Relaxed structures from a DFT study of SiF2I adsorbed on Ni/Si-terminated NiSi(111)

They can include metastable forms and reference structures, such as a clean host or a free molecule. Learned potentials proposed many of the starting structures, and made any amorphous part.

A slab (F2INi42Si49), relaxed in rev-vdW-DF2 with the first 51 atoms held:
94
Lattice="12.2077 0 0 -3.6401 9.4845 0 0 0 25" pbc="T T F"
Si 10.925 0.632 6
Si 5.643 3.794 6
Si 0.36 6.955 6
Ni 10.224 2.833 6.214
Ni 4.942 5.995 6.214
Ni -0.341 9.156 6.214
Si 5.426 0.475 6.349
Si 0.144 3.637 6.349
Si 7.069 6.798 6.349
Si 1.746 1.488 6.425
Si 8.671 4.65 6.425
Si 3.389 7.811 6.425
Ni 3.874 2.291 6.56
Ni -1.409 5.453 6.56
Ni 5.516 8.614 6.56
Si 8.455 1.331 6.774
Si 3.172 4.492 6.774
Si -2.11 7.654 6.774
Ni 6.365 2.25 7.511
Ni 1.083 5.412 7.511
Ni 8.008 8.573 7.511
Ni -0.119 1.743 7.78
Ni 6.806 4.905 7.78
Ni 1.523 8.066 7.78
Si 9.998 2.662 8.517
Si 4.716 5.824 8.517
Si -0.567 8.985 8.517
Ni 2.372 1.702 8.731
Ni 9.297 4.863 8.731
Ni 4.015 8.025 8.731
Si 6.102 0.357 8.942
Si 4.499 2.505 8.866
Si 0.82 3.518 8.942
Si -0.783 5.667 8.866
Si 7.745 6.68 8.942
Si 6.142 8.828 8.866
Ni 8.229 1.16 9.077
Ni 2.947 4.321 9.077
Ni -2.336 7.483 9.077
Si 0.603 0.2 9.291
Si 7.528 3.361 9.291
Si 2.246 6.522 9.291
Ni 10.721 1.119 10.028
Ni 5.438 4.28 10.028
Ni 0.156 7.441 10.028
Ni 4.236 0.612 10.296
Ni -1.046 3.773 10.296
Ni 5.879 6.934 10.296
Si 2.147 1.531 11.033
Si 9.072 4.692 11.033
Si 3.789 7.854 11.033
Ni 1.438 3.721 11.238
Ni 8.369 6.88 11.231
Ni 6.708 0.564 11.258
Si 8.859 1.338 11.418
Si 5.17 2.387 11.448
Si 3.582 4.513 11.405
Si -1.704 7.676 11.408
Si -0.127 5.53 11.455
Ni 2.022 6.308 11.549
Si 6.813 8.69 11.491
Ni 0.385 0.003 11.583
Ni 7.308 3.166 11.582
Si -0.318 2.221 11.795
Si 6.609 5.389 11.792
Si 1.33 8.529 11.809
Ni 9.773 3.135 12.536
Ni 4.485 6.301 12.54
Ni -0.799 9.46 12.589
Ni 3.284 2.641 12.812
Ni -1.997 5.768 12.861
Ni 4.924 8.933 12.863
Si 6.548 0.286 13.642
Si 1.277 3.418 13.642
Si 8.191 6.602 13.634
Ni 5.736 2.513 13.677
Ni 0.453 5.648 13.657
Ni 7.358 8.839 13.721
Si 7.871 3.2 13.942
Si 2.575 6.356 13.892
Si 0.917 0.049 13.965
Si 9.498 1.24 14.04
Ni -0.507 1.859 13.989
Si 4.224 4.396 14.03
Ni 6.428 5.013 13.981
Si -1.092 7.554 13.981
Ni 1.115 8.209 14.097
Si 4.142 1.006 14.198
Si -1.084 4.062 14.23
Si 5.835 7.222 14.241
Si 1.063 8.352 16.271
I 3.386 1.202 16.777
F 2.407 8.657 17.098
F 0.256 7.352 17.235

A slab (F2INi42Si49), relaxed in rev-vdW-DF2 with the first 51 atoms held:
94
Lattice="12.2077 0 0 -3.6401 9.4845 0 0 0 25" pbc="T T F"
Si 10.925 0.632 6
Si 5.643 3.794 6
Si 0.36 6.955 6
Ni 10.224 2.833 6.214
Ni 4.942 5.995 6.214
Ni -0.341 9.156 6.214
Si 5.426 0.475 6.349
Si 0.144 3.637 6.349
Si 7.069 6.798 6.349
Si 1.746 1.488 6.425
Si 8.671 4.65 6.425
Si 3.389 7.811 6.425
Ni 3.874 2.291 6.56
Ni -1.409 5.453 6.56
Ni 5.516 8.614 6.56
Si 8.455 1.331 6.774
Si 3.172 4.492 6.774
Si -2.11 7.654 6.774
Ni 6.365 2.25 7.511
Ni 1.083 5.412 7.511
Ni 8.008 8.573 7.511
Ni -0.119 1.743 7.78
Ni 6.806 4.905 7.78
Ni 1.523 8.066 7.78
Si 9.998 2.662 8.517
Si 4.716 5.824 8.517
Si -0.567 8.985 8.517
Ni 2.372 1.702 8.731
Ni 9.297 4.863 8.731
Ni 4.015 8.025 8.731
Si 6.102 0.357 8.942
Si 4.499 2.505 8.866
Si 0.82 3.518 8.942
Si -0.783 5.667 8.866
Si 7.745 6.68 8.942
Si 6.142 8.828 8.866
Ni 8.229 1.16 9.077
Ni 2.947 4.321 9.077
Ni -2.336 7.483 9.077
Si 0.603 0.2 9.291
Si 7.528 3.361 9.291
Si 2.246 6.522 9.291
Ni 10.721 1.119 10.028
Ni 5.438 4.28 10.028
Ni 0.156 7.441 10.028
Ni 4.236 0.612 10.296
Ni -1.046 3.773 10.296
Ni 5.879 6.934 10.296
Si 2.147 1.531 11.033
Si 9.072 4.692 11.033
Si 3.789 7.854 11.033
Ni 6.733 0.559 11.205
Ni 1.437 3.723 11.239
Ni 8.349 6.892 11.275
Si 8.864 1.351 11.404
Si 3.577 4.496 11.418
Si -1.711 7.658 11.421
Si 6.814 8.709 11.449
Si 5.175 2.372 11.47
Si -0.127 5.53 11.464
Ni 0.379 0.006 11.581
Ni 7.304 3.161 11.582
Ni 2.016 6.331 11.573
Si -0.32 2.224 11.791
Si 6.618 5.376 11.776
Si 1.339 8.554 11.826
Ni 9.772 3.133 12.537
Ni -0.784 9.447 12.534
Ni 4.479 6.283 12.553
Ni 3.29 2.598 12.843
Ni 4.942 8.938 12.804
Ni -1.991 5.768 12.872
Si 6.619 0.333 13.58
Si 1.269 3.401 13.642
Ni 5.739 2.509 13.713
Ni 0.43 5.626 13.678
Si 8.176 6.555 13.68
Ni 7.37 8.798 13.686
Si 7.881 3.206 13.941
Si 2.567 6.202 13.895
Si -2.702 9.476 13.935
Si 9.51 1.22 14.03
Ni -0.488 1.823 13.975
Si 4.236 4.354 14.044
Ni 6.419 5.006 13.962
Si -1.027 7.55 14.025
Ni 1.224 8.156 14.14
Si 4.217 0.898 14.159
Si -1.097 4.029 14.244
Si 5.774 7.255 14.198
Si 2.005 8.141 16.185
I 4.687 7.528 16.64
F 5.742 0.002 17.065
F 1.466 7.045 17.23

A slab (F2INi42Si49), relaxed in rev-vdW-DF2 with the first 51 atoms held:
94
Lattice="12.2077 0 0 -3.6401 9.4845 0 0 0 25" pbc="T T F"
Si 10.925 0.632 6
Si 5.643 3.794 6
Si 0.36 6.955 6
Ni 10.224 2.833 6.214
Ni 4.942 5.995 6.214
Ni -0.341 9.156 6.214
Si 5.426 0.475 6.349
Si 0.144 3.637 6.349
Si 7.069 6.798 6.349
Si 1.746 1.488 6.425
Si 8.671 4.65 6.425
Si 3.389 7.811 6.425
Ni 3.874 2.291 6.56
Ni -1.409 5.453 6.56
Ni 5.516 8.614 6.56
Si 8.455 1.331 6.774
Si 3.172 4.492 6.774
Si -2.11 7.654 6.774
Ni 6.365 2.25 7.511
Ni 1.083 5.412 7.511
Ni 8.008 8.573 7.511
Ni -0.119 1.743 7.78
Ni 6.806 4.905 7.78
Ni 1.523 8.066 7.78
Si 9.998 2.662 8.517
Si 4.716 5.824 8.517
Si -0.567 8.985 8.517
Ni 2.372 1.702 8.731
Ni 9.297 4.863 8.731
Ni 4.015 8.025 8.731
Si 6.102 0.357 8.942
Si 4.499 2.505 8.866
Si 0.82 3.518 8.942
Si -0.783 5.667 8.866
Si 7.745 6.68 8.942
Si 6.142 8.828 8.866
Ni 8.229 1.16 9.077
Ni 2.947 4.321 9.077
Ni -2.336 7.483 9.077
Si 0.603 0.2 9.291
Si 7.528 3.361 9.291
Si 2.246 6.522 9.291
Ni 10.721 1.119 10.028
Ni 5.438 4.28 10.028
Ni 0.156 7.441 10.028
Ni 4.236 0.612 10.296
Ni -1.046 3.773 10.296
Ni 5.879 6.934 10.296
Si 2.147 1.531 11.033
Si 9.072 4.692 11.033
Si 3.789 7.854 11.033
Ni 1.441 3.718 11.229
Ni 8.368 6.885 11.224
Ni 6.698 0.559 11.266
Si 8.851 1.34 11.417
Si 5.166 2.385 11.449
Si 3.582 4.524 11.4
Si -1.703 7.685 11.415
Si -0.12 5.529 11.465
Ni 2.022 6.311 11.544
Si 6.808 8.69 11.503
Ni 0.384 0.01 11.582
Ni 7.305 3.171 11.58
Si -0.323 2.224 11.798
Si 6.613 5.393 11.793
Si 1.313 8.528 11.833
Ni 9.767 3.138 12.537
Ni 4.493 6.311 12.532
Ni -0.814 9.469 12.624
Ni 3.272 2.665 12.806
Ni -2.005 5.764 12.841
Ni 4.909 8.947 12.871
Si 6.515 0.318 13.648
Si 1.262 3.443 13.632
Si 8.197 6.639 13.628
Ni 5.733 2.558 13.663
Ni 0.445 5.676 13.68
Ni 7.349 8.866 13.731
Si 7.869 3.225 13.939
Si 2.577 6.368 13.879
Si 0.904 0.085 13.964
Si 9.478 1.256 14.039
Ni -0.526 1.885 13.992
Si 4.23 4.419 14.024
Ni 6.436 5.045 13.987
Si -1.089 7.53 13.975
Ni 1.133 8.216 14.077
Si 4.119 1.063 14.217
Si -1.095 4.085 14.241
Si 5.832 7.243 14.249
Si 3.753 0.976 16.518
I 1.214 8.249 16.98
F 2.249 0.869 17.06
F 4.457 2.081 17.436

A slab (F2INi42Si49), relaxed in rev-vdW-DF2 with the first 51 atoms held:
94
Lattice="12.2077 0 0 -3.6401 9.4845 0 0 0 25" pbc="T T F"
Si 10.925 0.632 6
Si 5.643 3.794 6
Si 0.36 6.955 6
Ni 10.224 2.833 6.214
Ni 4.942 5.995 6.214
Ni -0.341 9.156 6.214
Si 5.426 0.475 6.349
Si 0.144 3.637 6.349
Si 7.069 6.798 6.349
Si 1.746 1.488 6.425
Si 8.671 4.65 6.425
Si 3.389 7.811 6.425
Ni 3.874 2.291 6.56
Ni -1.409 5.453 6.56
Ni 5.516 8.614 6.56
Si 8.455 1.331 6.774
Si 3.172 4.492 6.774
Si -2.11 7.654 6.774
Ni 6.365 2.25 7.511
Ni 1.083 5.412 7.511
Ni 8.008 8.573 7.511
Ni -0.119 1.743 7.78
Ni 6.806 4.905 7.78
Ni 1.523 8.066 7.78
Si 9.998 2.662 8.517
Si 4.716 5.824 8.517
Si -0.567 8.985 8.517
Ni 2.372 1.702 8.731
Ni 9.297 4.863 8.731
Ni 4.015 8.025 8.731
Si 6.102 0.357 8.942
Si 4.499 2.505 8.866
Si 0.82 3.518 8.942
Si -0.783 5.667 8.866
Si 7.745 6.68 8.942
Si 6.142 8.828 8.866
Ni 8.229 1.16 9.077
Ni 2.947 4.321 9.077
Ni -2.336 7.483 9.077
Si 0.603 0.2 9.291
Si 7.528 3.361 9.291
Si 2.246 6.522 9.291
Ni 10.721 1.119 10.028
Ni 5.438 4.28 10.028
Ni 0.156 7.441 10.028
Ni 4.236 0.612 10.296
Ni -1.046 3.773 10.296
Ni 5.879 6.934 10.296
Si 2.147 1.531 11.033
Si 9.072 4.692 11.033
Si 3.789 7.854 11.033
Ni 6.721 0.558 11.229
Ni 8.363 6.878 11.23
Ni 1.424 3.725 11.261
Si 8.861 1.345 11.426
Si 3.572 4.501 11.418
Si -1.709 7.678 11.406
Si 5.167 2.367 11.501
Si -0.116 5.543 11.458
Si 6.81 8.688 11.486
Ni 0.378 0.009 11.575
Ni 7.308 3.169 11.579
Ni 2.021 6.33 11.579
Si -0.321 2.218 11.771
Si 6.604 5.386 11.799
Si 1.325 8.552 11.794
Ni 4.481 6.297 12.543
Ni -0.797 9.464 12.544
Ni 9.755 3.135 12.585
Ni -1.998 5.792 12.82
Ni 3.271 2.619 12.868
Ni 4.925 8.928 12.857
Si 6.555 0.294 13.637
Si 8.209 6.595 13.648
Ni 5.717 2.528 13.726
Si 1.232 3.446 13.665
Ni 0.438 5.687 13.678
Ni 7.374 8.832 13.71
Si 0.939 0.026 13.933
Ni -0.501 1.841 13.948
Si 2.568 6.36 13.937
Si 9.498 1.219 14.019
Si 7.848 3.226 13.95
Si 4.206 4.404 14.034
Ni 6.411 5.03 13.991
Si -1.066 7.544 14.033
Ni 1.142 8.187 13.983
Si 4.196 0.907 14.239
Si -1.136 4.113 14.239
Si 5.846 7.231 14.232
Si -1.609 4.234 16.538
F 9.508 3.168 17.041
I -2.434 6.465 17.227
F -0.288 3.942 17.398
